Relaxed crystal structures

GaAlN2 (P3m1), relaxed in r2SCAN:
{"group": "P3m1", "cell": {"a": 3.143, "c": 5.093}, "sites": [["Ga", "1a", 0, 0, 0], ["Al", "1b", "1/3", "2/3", 0.498], ["N", "1a", 0, 0, 0.3851], ["N", "1b", "1/3", "2/3", 0.8698]]}

Cu2Ga2Te3S (C2), relaxed in r2SCAN:
{"group": "C2", "cell": {"a": 12.946, "b": 5.867, "c": 5.846, "beta": 116.18}, "sites": [["Cu", "4c", 0.1133, 0, 0.8359], ["Ga", "4c", 0.1194, 0.4549, 0.3869], ["Te", "2a", 0, 0.7305, 0], ["Te", "4c", 0.2497, 0.7224, 0.7651], ["S", "2b", 0, 0.2255, 0.5]]}

ZnGa4As4S (R3m), relaxed in r2SCAN:
{"group": "R3m", "cell": {"a": 3.977, "c": 48.6}, "sites": [["Zn", "3a", 0, 0, 0], ["Ga", "3a", 0, 0, 0.1994], ["Ga", "3a", 0, 0, 0.3978], ["Ga", "3a", 0, 0, 0.6003], ["Ga", "3a", 0, 0, 0.7985], ["As", "3a", 0, 0, 0.1486], ["As", "3a", 0, 0, 0.5496], ["As", "3a", 0, 0, 0.7477], ["As", "3a", 0, 0, 0.9505], ["S", "3a", 0, 0, 0.3501]]}

GaAlN2 (Pna21), relaxed in r2SCAN:
{"group": "Pna2_1", "cell": {"a": 5.444, "b": 6.283, "c": 5.092}, "sites": [["Ga", "4a", 0.0848, 0.6248, 0], ["Al", "4a", 0.0822, 0.1251, -0.0003], ["N", "4a", 0.0782, 0.1195, 0.3715], ["N", "4a", 0.0883, 0.6305, 0.3849]]}
